Relaxed structures: P63/mmc AlTi4N3(0001) on I4/mmm La2O2Te(101)

14 cells of AlTi4N3(0001) on 4 of La2O2Te(101), with [5-4-10] along [010]; the film is strained by +4.4% and +0.4% in the plane and −1.3% along its normal. The learned potential PET-MAD placed the film on the substrate, for up to three pairs of terminations. DFT then relaxed up to 6 Å on each side of the interface, with the rest of the substrate held and the rest of the film rigid, and the same atoms of each slab alone.

The interface (14 Al, 40 La, 42 N, 40 O, 20 Te and 56 Ti atoms), relaxed in r2SCAN+rVV10:
212
Lattice="-8.226 0 0 0 -13.7021 0 0 0 44.8" pbc="T T F"
La -4.113 -13.298 7.256
La 0 -13.298 7.256
La -6.17 -6.447 7.256
La -2.057 -6.447 7.256
O -6.17 -12.298 7.393
O -2.057 -12.298 7.393
O -4.113 -5.447 7.393
O 0 -5.447 7.393
Te -4.112 -8.894 8.315
Te 0.001 -8.894 8.315
Te -6.169 -2.043 8.315
Te -2.056 -2.043 8.315
O -4.113 -12.569 9.356
O 0 -12.569 9.356
O -6.169 -5.718 9.356
O -2.056 -5.718 9.356
La -6.169 -11.399 9.607
La -2.056 -11.399 9.607
La -4.113 -4.548 9.607
La 0 -4.548 9.607
La -6.17 -7.463 10.991
La -2.057 -7.463 10.991
La -4.113 -0.612 10.991
La 0 -0.612 10.991
O -6.17 -13.124 11.292
O -2.057 -13.124 11.292
O -4.113 -6.273 11.292
O 0 -6.273 11.292
Te -4.113 -9.998 12.264
Te 0 -9.998 12.264
Te -6.17 -3.147 12.264
Te -2.057 -3.147 12.264
O -6.17 -6.881 13.245
O -2.057 -6.881 13.245
O -4.113 -0.03 13.245
O 0 -0.03 13.245
La -6.17 -12.592 13.604
La -2.057 -12.592 13.604
La -4.113 -5.741 13.604
La 0 -5.741 13.604
La -6.17 -8.639 14.848
La -2.057 -8.639 14.848
La -4.113 -1.788 14.848
La 0 -1.788 14.848
O -4.113 -7.499 15.207
O 0 -7.499 15.207
O -6.17 -0.648 15.207
O -2.057 -0.648 15.207
Te -4.113 -11.233 16.188
Te 0 -11.233 16.188
Te -6.17 -4.382 16.188
Te -2.057 -4.382 16.188
O -6.17 -8.116 17.169
O -2.057 -8.116 17.169
O -4.113 -1.265 17.169
O 0 -1.265 17.169
La -4.113 -6.976 17.527
La 0 -6.976 17.527
La -6.17 -0.125 17.527
La -2.057 -0.125 17.527
La -6.17 -9.874 18.771
La -2.057 -9.874 18.771
La -4.113 -3.023 18.771
La 0 -3.023 18.771
O -4.113 -8.733 19.13
O 0 -8.733 19.13
O -6.17 -1.882 19.13
O -2.057 -1.882 19.13
Te -4.113 -12.468 20.111
Te 0 -12.468 20.111
Te -6.17 -5.617 20.111
Te -2.057 -5.617 20.111
O -6.156 -9.343 21.04
O 0 -2.519 21.04
O -2.039 -9.264 21.101
O -4.134 -2.423 21.155
La -8.154 -8.177 21.389
La -4.151 -8.213 21.425
La -2.01 -1.352 21.413
La -6.243 -1.305 21.392
La -8.18 -4.244 22.673
La -1.999 -10.92 22.835
La -6.185 -11.018 22.856
La -4.176 -4.052 22.865
O -4.13 -9.938 23.009
O -8.155 -9.836 22.973
O -1.922 -3.119 23.056
O -6.344 -2.984 23.091
Te -0.066 -13.608 23.881
Te -6.018 -6.719 23.913
O -1.988 -9.728 24.736
O -4.139 -2.706 24.654
O -6.178 -10.239 24.968
La -2.123 -2.115 25.334
La -4.135 -9.238 25.408
La -8.127 -9.085 25.354
La -6.083 -1.86 25.395
Te -1.153 -5.228 26.047
Te -3.99 -13.074 26.082
O -6.783 -3.189 27.146
Ti -0.372 -12.716 28.328
Ti -6.291 -10.677 28.343
Ti -1.566 -6.878 28.337
Ti -7.408 -4.8 28.276
Ti -5.674 -13.655 28.377
Ti -3.334 -11.654 28.375
Ti -0.975 -9.747 28.423
Ti -6.837 -7.812 28.392
Ti -4.508 -5.911 28.359
Ti -2.215 -3.878 28.356
Ti -5.152 -2.949 28.38
Ti -7.995 -1.945 28.363
Ti -2.761 -0.957 28.352
Ti -3.921 -8.786 28.467
N -6.869 -12.363 29.413
N -1.564 -11.416 29.434
N -8.048 -6.506 29.416
N -2.748 -5.542 29.41
N -5.673 -4.571 29.448
N -0.412 -3.584 29.401
N -0.992 -0.617 29.433
N -3.924 -13.338 29.454
N -4.535 -10.427 29.495
N -7.444 -9.441 29.492
N -2.152 -8.466 29.501
N -5.105 -7.47 29.497
N -3.338 -2.579 29.467
N -6.253 -1.604 29.464
Ti -2.169 -13.031 30.636
Ti -5.126 -12.05 30.65
Ti -8.045 -11.097 30.646
Ti -6.309 -6.168 30.639
Ti -1.008 -5.209 30.622
Ti -3.922 -4.232 30.648
Ti -1.572 -2.258 30.635
Ti -7.465 -0.307 30.645
Ti -2.75 -10.105 30.678
Ti -5.693 -9.115 30.676
Ti -0.403 -8.136 30.666
Ti -3.332 -7.144 30.668
Ti -6.877 -3.251 30.658
Ti -4.517 -1.291 30.652
N -5.684 -13.692 31.895
N -0.405 -12.716 31.89
N -3.338 -11.74 31.895
N -6.281 -10.757 31.899
N -0.982 -9.775 31.903
N -3.921 -8.795 31.91
N -6.864 -7.81 31.903
N -1.569 -6.831 31.893
N -4.513 -5.852 31.898
N -7.46 -4.877 31.883
N -2.162 -3.903 31.884
N -5.104 -2.926 31.887
N -8.039 -1.943 31.89
N -2.748 -0.967 31.884
Ti -3.922 -13.368 33.113
Ti -6.86 -12.39 33.113
Ti -1.572 -11.411 33.113
Ti -4.51 -10.432 33.113
Ti -7.447 -9.453 33.113
Ti -2.159 -8.475 33.113
Ti -5.097 -7.496 33.113
Ti -8.035 -6.517 33.113
Ti -2.747 -5.538 33.113
Ti -5.685 -4.56 33.113
Ti -0.397 -3.581 33.113
Ti -3.334 -2.602 33.113
Ti -6.272 -1.624 33.113
Ti -0.984 -0.645 33.113
N -2.16 -13.044 34.294
N -5.098 -12.066 34.294
N -8.036 -11.087 34.294
N -2.748 -10.108 34.294
N -5.686 -9.13 34.294
N -0.398 -8.151 34.294
N -3.336 -7.172 34.294
N -6.273 -6.193 34.294
N -0.985 -5.215 34.294
N -3.923 -4.236 34.294
N -6.861 -3.257 34.294
N -1.573 -2.278 34.294
N -4.511 -1.3 34.294
N -7.449 -0.321 34.294
Ti -5.691 -13.699 35.419
Ti -0.403 -12.72 35.419
Ti -3.341 -11.742 35.419
Ti -6.279 -10.763 35.419
Ti -0.99 -9.784 35.419
Ti -3.928 -8.806 35.419
Ti -6.866 -7.827 35.419
Ti -1.578 -6.848 35.419
Ti -4.516 -5.87 35.419
Ti -7.454 -4.891 35.419
Ti -2.166 -3.912 35.419
Ti -5.103 -2.933 35.419
Ti -8.041 -1.955 35.419
Ti -2.753 -0.976 35.419
Al -3.951 -13.392 37.62
Al -6.889 -12.413 37.62
Al -1.601 -11.434 37.62
Al -4.539 -10.456 37.62
Al -7.477 -9.477 37.62
Al -2.189 -8.498 37.62
Al -5.127 -7.519 37.62
Al -8.065 -6.541 37.62
Al -2.776 -5.562 37.62
Al -5.714 -4.583 37.62
Al -0.426 -3.604 37.62
Al -3.364 -2.626 37.62
Al -6.302 -1.647 37.62
Al -1.014 -0.668 37.62

The strained slab of P63/mmc AlTi4N3(0001) alone (14 Al, 42 N and 56 Ti atoms), relaxed in r2SCAN+rVV10:
112
Lattice="-8.226 0 0 0 -13.7021 0 0 0 22.4" pbc="T T F"
Ti -0.408 -12.746 6.573
Ti -3.346 -11.767 6.573
Ti -6.284 -10.788 6.573
Ti -0.996 -9.81 6.573
Ti -3.934 -8.831 6.573
Ti -6.872 -7.852 6.573
Ti -1.584 -6.873 6.573
Ti -4.522 -5.895 6.573
Ti -7.459 -4.916 6.573
Ti -2.171 -3.937 6.573
Ti -5.109 -2.959 6.573
Ti -8.047 -1.98 6.573
Ti -2.759 -1.001 6.573
Ti -5.697 -0.022 6.573
N -3.933 -13.399 7.651
N -6.87 -12.42 7.651
N -1.582 -11.441 7.651
N -4.52 -10.462 7.651
N -7.458 -9.484 7.651
N -2.17 -8.505 7.651
N -5.108 -7.526 7.651
N -8.046 -6.547 7.651
N -2.757 -5.569 7.651
N -5.695 -4.59 7.651
N -0.407 -3.611 7.651
N -3.345 -2.633 7.651
N -6.283 -1.654 7.651
N -0.995 -0.675 7.651
Ti -2.176 -13.074 8.855
Ti -5.114 -12.095 8.855
Ti -8.052 -11.116 8.855
Ti -2.764 -10.138 8.855
Ti -5.701 -9.159 8.855
Ti -0.413 -8.18 8.855
Ti -3.351 -7.201 8.855
Ti -6.289 -6.223 8.855
Ti -1.001 -5.244 8.855
Ti -3.939 -4.265 8.855
Ti -6.877 -3.287 8.855
Ti -1.588 -2.308 8.855
Ti -4.526 -1.329 8.855
Ti -7.464 -0.35 8.855
N -0.406 -12.75 10.101
N -3.344 -11.771 10.101
N -6.282 -10.792 10.101
N -0.994 -9.814 10.101
N -3.932 -8.835 10.101
N -6.87 -7.856 10.101
N -1.581 -6.877 10.101
N -4.519 -5.899 10.101
N -7.457 -4.92 10.101
N -2.169 -3.941 10.101
N -5.107 -2.962 10.101
N -8.045 -1.984 10.101
N -2.757 -1.005 10.101
N -5.694 -0.026 10.101
Ti -3.926 -13.405 11.315
Ti -6.864 -12.426 11.315
Ti -1.576 -11.447 11.315
Ti -4.514 -10.469 11.315
Ti -7.452 -9.49 11.315
Ti -2.163 -8.511 11.315
Ti -5.101 -7.533 11.315
Ti -8.039 -6.554 11.315
Ti -2.751 -5.575 11.315
Ti -5.689 -4.596 11.315
Ti -0.401 -3.618 11.315
Ti -3.339 -2.639 11.315
Ti -6.276 -1.66 11.315
Ti -0.988 -0.681 11.315
N -2.165 -13.081 12.495
N -5.102 -12.102 12.495
N -8.04 -11.123 12.495
N -2.752 -10.145 12.495
N -5.69 -9.166 12.495
N -0.402 -8.187 12.495
N -3.34 -7.209 12.495
N -6.278 -6.23 12.495
N -0.989 -5.251 12.495
N -3.927 -4.273 12.495
N -6.865 -3.294 12.495
N -1.577 -2.315 12.495
N -4.515 -1.336 12.495
N -7.453 -0.358 12.495
Ti -0.407 -12.757 13.62
Ti -3.345 -11.778 13.62
Ti -6.283 -10.8 13.62
Ti -0.995 -9.821 13.62
Ti -3.932 -8.842 13.62
Ti -6.87 -7.864 13.62
Ti -1.582 -6.885 13.62
Ti -4.52 -5.906 13.62
Ti -7.458 -4.927 13.62
Ti -2.17 -3.949 13.62
Ti -5.107 -2.97 13.62
Ti -8.045 -1.991 13.62
Ti -2.757 -1.013 13.62
Ti -5.695 -0.034 13.62
Al -3.956 -13.428 15.822
Al -6.894 -12.45 15.822
Al -1.605 -11.471 15.822
Al -4.543 -10.492 15.822
Al -7.481 -9.513 15.822
Al -2.193 -8.535 15.822
Al -5.131 -7.556 15.822
Al -8.069 -6.577 15.822
Al -2.781 -5.598 15.822
Al -5.718 -4.62 15.822
Al -0.43 -3.641 15.822
Al -3.368 -2.662 15.822
Al -6.306 -1.684 15.822
Al -1.018 -0.705 15.822

The interface (14 Al, 40 La, 42 N, 40 O, 20 Te and 56 Ti atoms), relaxed in r2SCAN+rVV10:
212
Lattice="-8.226 0 0 0 -13.7021 0 0 0 44.8" pbc="T T F"
La -4.113 -13.298 7.258
La 0 -13.298 7.258
La -6.17 -6.447 7.258
La -2.057 -6.447 7.258
O -6.17 -12.298 7.394
O -2.057 -12.298 7.394
O -4.113 -5.447 7.394
O 0 -5.447 7.394
Te -4.112 -8.894 8.318
Te 0.001 -8.894 8.318
Te -6.169 -2.043 8.318
Te -2.056 -2.043 8.318
O -4.113 -12.569 9.358
O 0 -12.569 9.358
O -6.169 -5.718 9.358
O -2.056 -5.718 9.358
La -6.169 -11.399 9.609
La -2.056 -11.399 9.609
La -4.113 -4.548 9.609
La 0 -4.548 9.609
La -6.17 -7.463 10.993
La -2.057 -7.463 10.993
La -4.113 -0.612 10.993
La 0 -0.612 10.993
O -6.17 -13.124 11.294
O -2.057 -13.124 11.294
O -4.113 -6.273 11.294
O 0 -6.273 11.294
Te -4.113 -9.998 12.267
Te 0 -9.998 12.267
Te -6.17 -3.147 12.267
Te -2.057 -3.147 12.267
O -6.17 -6.881 13.247
O -2.057 -6.881 13.247
O -4.113 -0.03 13.247
O 0 -0.03 13.247
La -6.17 -12.592 13.606
La -2.057 -12.592 13.606
La -4.113 -5.741 13.606
La 0 -5.741 13.606
La -6.17 -8.639 14.85
La -2.057 -8.639 14.85
La -4.113 -1.788 14.85
La 0 -1.788 14.85
O -4.113 -7.499 15.209
O 0 -7.499 15.209
O -6.17 -0.648 15.209
O -2.057 -0.648 15.209
Te -4.113 -11.233 16.19
Te 0 -11.233 16.19
Te -6.17 -4.382 16.19
Te -2.057 -4.382 16.19
O -6.17 -8.116 17.171
O -2.057 -8.116 17.171
O -4.113 -1.265 17.171
O 0 -1.265 17.171
La -4.113 -6.976 17.529
La 0 -6.976 17.529
La -6.17 -0.125 17.529
La -2.057 -0.125 17.529
La -6.17 -9.874 18.773
La -2.057 -9.874 18.773
La -4.113 -3.023 18.773
La 0 -3.023 18.773
O -4.113 -8.733 19.132
O 0 -8.733 19.132
O -6.17 -1.882 19.132
O -2.057 -1.882 19.132
Te -4.113 -12.468 20.113
Te 0 -12.468 20.113
Te -6.17 -5.617 20.113
Te -2.057 -5.617 20.113
O -6.171 -9.335 21.082
O -2.058 -9.333 21.082
O -4.115 -2.479 21.076
O -0.002 -2.479 21.074
La -4.115 -8.168 21.404
La 0 -8.17 21.405
La -6.172 -1.31 21.4
La -2.058 -1.312 21.406
La -6.169 -11.074 22.8
La -2.062 -11.074 22.798
La -4.121 -4.216 22.788
La -0.002 -4.22 22.782
O -4.112 -9.906 23.002
O -0.006 -9.916 23.002
O -6.169 -3.055 22.987
O -2.066 -3.062 22.994
Te -4.098 -13.556 24.101
Te -0.008 -13.565 24.055
Te -6.191 -6.706 24.081
Te -2.066 -6.708 24.113
O -0.001 -3.325 24.929
O -6.164 -10.174 24.964
O -2.068 -10.176 24.989
O -4.124 -3.317 24.961
La -0.004 -9.155 25.142
La -4.118 -9.147 25.147
La -6.177 -2.301 25.133
La -2.056 -2.322 25.145
Al -3.137 -13.219 28.286
Al -0.102 -12.195 28.326
Al -2.49 -10.237 28.318
Al -1.904 -7.345 28.272
Al -7.181 -6.417 28.283
Al -4.291 -5.378 28.338
Al -1.385 -4.301 28.34
Al -5.432 -11.222 28.35
Al -7.78 -9.252 28.422
Al -4.86 -8.25 28.402
Al -6.637 -3.386 28.395
Al -3.687 -2.417 28.363
Al -0.646 -1.462 28.358
Al -6.032 -0.468 28.371
Ti -4.818 -12.873 30.529
Ti -1.887 -11.895 30.495
Ti -7.171 -10.914 30.547
Ti -1.311 -8.959 30.547
Ti -3.639 -6.996 30.54
Ti -0.713 -6.024 30.486
Ti -6.006 -5.051 30.523
Ti -3.077 -4.064 30.544
Ti -2.47 -1.126 30.532
Ti -7.761 -0.146 30.54
Ti -4.238 -9.935 30.553
Ti -6.588 -7.977 30.563
Ti -0.133 -3.087 30.557
Ti -5.415 -2.103 30.563
N -1.3 -13.528 31.66
N -6.582 -12.554 31.67
N -3.643 -11.576 31.663
N -0.717 -10.599 31.666
N -6 -9.618 31.676
N -3.068 -8.636 31.672
N -0.132 -7.655 31.667
N -5.408 -6.678 31.671
N -2.466 -5.7 31.661
N -7.766 -4.731 31.66
N -4.835 -3.749 31.672
N -1.897 -2.765 31.672
N -7.177 -1.785 31.677
N -4.232 -0.804 31.669
Ti -3.049 -13.209 32.849
Ti -0.12 -12.229 32.854
Ti -5.403 -11.253 32.861
Ti -2.46 -10.277 32.856
Ti -7.75 -9.297 32.866
Ti -4.812 -8.317 32.866
Ti -1.873 -7.337 32.854
Ti -7.174 -6.355 32.856
Ti -4.234 -5.381 32.859
Ti -1.289 -4.406 32.852
Ti -6.574 -3.424 32.862
Ti -3.634 -2.444 32.864
Ti -0.699 -1.467 32.862
Ti -5.991 -0.483 32.864
N -4.824 -12.884 34.079
N -1.886 -11.906 34.079
N -7.174 -10.927 34.079
N -4.236 -9.948 34.079
N -1.298 -8.97 34.079
N -6.586 -7.991 34.079
N -3.648 -7.012 34.079
N -0.711 -6.033 34.079
N -5.999 -5.055 34.079
N -3.061 -4.076 34.079
N -0.123 -3.097 34.079
N -5.411 -2.118 34.079
N -2.473 -1.14 34.079
N -7.761 -0.161 34.079
Ti -1.298 -13.542 35.302
Ti -6.586 -12.563 35.302
Ti -3.648 -11.584 35.302
Ti -0.71 -10.606 35.302
Ti -5.998 -9.627 35.302
Ti -3.061 -8.648 35.302
Ti -0.123 -7.669 35.302
Ti -5.411 -6.691 35.302
Ti -2.473 -5.712 35.302
Ti -7.761 -4.733 35.302
Ti -4.823 -3.755 35.302
Ti -1.885 -2.776 35.302
Ti -7.174 -1.797 35.302
Ti -4.236 -0.818 35.302
N -3.056 -13.218 36.507
N -0.118 -12.239 36.507
N -5.407 -11.26 36.507
N -2.469 -10.282 36.507
N -7.757 -9.303 36.507
N -4.819 -8.324 36.507
N -1.881 -7.345 36.507
N -7.169 -6.367 36.507
N -4.231 -5.388 36.507
N -1.294 -4.409 36.507
N -6.582 -3.43 36.507
N -3.644 -2.452 36.507
N -0.706 -1.473 36.507
N -5.994 -0.494 36.507
Ti -4.815 -12.89 37.591
Ti -1.877 -11.911 37.591
Ti -7.165 -10.932 37.591
Ti -4.227 -9.954 37.591
Ti -1.289 -8.975 37.591
Ti -6.578 -7.996 37.591
Ti -3.64 -7.018 37.591
Ti -0.702 -6.039 37.591
Ti -5.99 -5.06 37.591
Ti -3.052 -4.081 37.591
Ti -0.114 -3.103 37.591
Ti -5.402 -2.124 37.591
Ti -2.465 -1.145 37.591
Ti -7.753 -0.167 37.591

The strained slab of P63/mmc AlTi4N3(0001) alone (14 Al, 42 N and 56 Ti atoms), relaxed in r2SCAN+rVV10:
112
Lattice="-8.226 0 0 0 -13.7021 0 0 0 22.4" pbc="T T F"
Al -3.079 -13.186 6.577
Al -0.141 -12.207 6.577
Al -5.429 -11.229 6.577
Al -2.491 -10.25 6.577
Al -7.78 -9.271 6.577
Al -4.841 -8.292 6.577
Al -1.904 -7.314 6.577
Al -7.192 -6.336 6.577
Al -4.254 -5.357 6.577
Al -1.316 -4.378 6.577
Al -6.605 -3.399 6.577
Al -3.667 -2.421 6.577
Al -0.729 -1.442 6.577
Al -6.017 -0.463 6.577
Ti -4.824 -12.869 8.765
Ti -1.886 -11.89 8.765
Ti -7.175 -10.911 8.765
Ti -4.237 -9.932 8.765
Ti -1.299 -8.954 8.765
Ti -6.587 -7.975 8.765
Ti -3.649 -6.996 8.766
Ti -0.711 -6.018 8.765
Ti -6 -5.039 8.765
Ti -3.062 -4.06 8.765
Ti -0.124 -3.081 8.765
Ti -5.412 -2.103 8.765
Ti -2.474 -1.124 8.765
Ti -7.762 -0.145 8.765
N -1.297 -13.529 9.898
N -6.585 -12.55 9.899
N -3.647 -11.572 9.898
N -0.709 -10.593 9.899
N -5.997 -9.614 9.898
N -3.059 -8.636 9.899
N -0.121 -7.657 9.898
N -5.41 -6.678 9.899
N -2.471 -5.7 9.898
N -7.76 -4.721 9.898
N -4.822 -3.742 9.898
N -1.884 -2.763 9.899
N -7.172 -1.784 9.898
N -4.234 -0.806 9.899
Ti -3.049 -13.206 11.094
Ti -0.111 -12.228 11.094
Ti -5.399 -11.249 11.094
Ti -2.461 -10.27 11.094
Ti -7.749 -9.292 11.094
Ti -4.811 -8.313 11.094
Ti -1.873 -7.334 11.094
Ti -7.162 -6.356 11.094
Ti -4.224 -5.377 11.094
Ti -1.286 -4.398 11.094
Ti -6.574 -3.419 11.094
Ti -3.636 -2.441 11.094
Ti -0.698 -1.462 11.094
Ti -5.987 -0.483 11.094
N -4.818 -12.883 12.309
N -1.88 -11.904 12.309
N -7.168 -10.925 12.309
N -4.23 -9.947 12.309
N -1.292 -8.968 12.309
N -6.58 -7.989 12.309
N -3.643 -7.01 12.309
N -0.705 -6.032 12.309
N -5.993 -5.053 12.309
N -3.055 -4.074 12.309
N -0.117 -3.095 12.309
N -5.405 -2.117 12.309
N -2.467 -1.138 12.309
N -7.755 -0.159 12.309
Ti -1.292 -13.54 13.532
Ti -6.58 -12.561 13.532
Ti -3.642 -11.583 13.532
Ti -0.704 -10.604 13.532
Ti -5.992 -9.625 13.532
Ti -3.055 -8.647 13.532
Ti -0.117 -7.668 13.532
Ti -5.405 -6.689 13.532
Ti -2.467 -5.71 13.532
Ti -7.755 -4.732 13.532
Ti -4.817 -3.753 13.532
Ti -1.879 -2.774 13.532
Ti -7.168 -1.795 13.532
Ti -4.23 -0.817 13.532
N -3.05 -13.216 14.737
N -0.112 -12.237 14.737
N -5.401 -11.259 14.737
N -2.463 -10.28 14.737
N -7.751 -9.301 14.737
N -4.813 -8.322 14.737
N -1.875 -7.344 14.737
N -7.163 -6.365 14.737
N -4.225 -5.386 14.737
N -1.288 -4.407 14.737
N -6.576 -3.429 14.737
N -3.638 -2.45 14.737
N -0.7 -1.471 14.737
N -5.988 -0.493 14.737
Ti -4.809 -12.888 15.821
Ti -1.871 -11.909 15.821
Ti -7.159 -10.931 15.821
Ti -4.221 -9.952 15.821
Ti -1.283 -8.973 15.821
Ti -6.572 -7.995 15.821
Ti -3.634 -7.016 15.821
Ti -0.696 -6.037 15.821
Ti -5.984 -5.059 15.821
Ti -3.046 -4.08 15.821
Ti -0.108 -3.101 15.821
Ti -5.396 -2.122 15.821
Ti -2.459 -1.144 15.821
Ti -7.747 -0.165 15.821
